Trigonal Cd2Al2Se3Te2 from first principles

This crystal was built from Mg2Al2Se3Te2 (P-3m1; itself a constructed crystal) by replacing Mg by Cd.

Method
HSE06+D3: hybrid DFT (VASP), gave the structure
r2SCAN+D3(BJ): meta-GGA DFT (our DFT code), relaxed for itself
PET-OMAD-S+D3(BJ): machine-learned potential, relaxed for itself

Computing times, on virtual CPUs of a shared AMD EPYC server
Method | k-points | One run
HSE06+D3 (VASP) | 4×4×1 | not given
r2SCAN+D3(BJ) (our DFT code) | 8×8×2 | 49 s on 1 CPU
SCAN (VASP) | 8×8×2 | not given
DD-r2SCANH (VASP) | 4×4×1 | not given
PET-OMAD-S+D3(BJ) | n/a | under 1 s on 1 CPU
One run is the wall time to compute the 9-atom cell from scratch, at fixed geometry with those k-points, plus any analysis of its bands, orbitals and charges, which differs between methods. One run of DD-r2SCANH (VASP) leaves out the run for its permittivity. Semilocal runs correct the energies, forces and stresses of HSE06+D3 (VASP) for a coarse k-mesh, and a single run's time leaves them out.

Spin-orbit coupling is left out of the properties listed below, though the crystal holds Te. HSE06+D3 (VASP): In tests on layered crystals, this functional mostly had a layer's own lattice within 1%, but put the layers 2 to 3% too far apart. The HSE06+D3 k-mesh is coarse, which can put its gap about 0.05 eV off.

Structure
data_Cd2Al2Se3Te2
_symmetry_space_group_name_H-M 'P-3m1'
_symmetry_Int_Tables_number 164
_cell_length_a 4.112
_cell_length_b 4.112
_cell_length_c 16.793
_cell_angle_alpha 90
_cell_angle_beta 90
_cell_angle_gamma 120
loop_
_atom_site_label
_atom_site_fract_x
_atom_site_fract_y
_atom_site_fract_z
Cd1 0.3333 0.6667 0.0965
Al1 0.6667 0.3333 0.3175
Se1 0 0 0
Se2 0.6667 0.3333 0.1808
Te1 0.3333 0.6667 0.3896

Properties
Property | Method and value
Band gap (eV) | HSE06+D3 gives 1.81, r2SCAN+D3(BJ) gives 1.41
Formation energy (eV/atom) | r2SCAN+D3(BJ) gives −0.686, PET-OMAD-S+D3(BJ) gives −0.447
Volume per atom (Å³) | HSE06+D3 gives 27.32, r2SCAN+D3(BJ) gives 27.11, PET-OMAD-S+D3(BJ) gives 25.53
Bulk modulus (GPa) | PET-OMAD-S+D3(BJ) gives 45

In HSE06+D3 the gap is indirect. rVV10 in the program VASP disagrees on the band gap, giving 0.75 eV. All-electron LDA (VWN) in the program FLEUR disagrees on the band gap, giving 0.83 eV.

Stability
At 0 K, HSE06+D3 finds no imaginary vibration at the zone centre.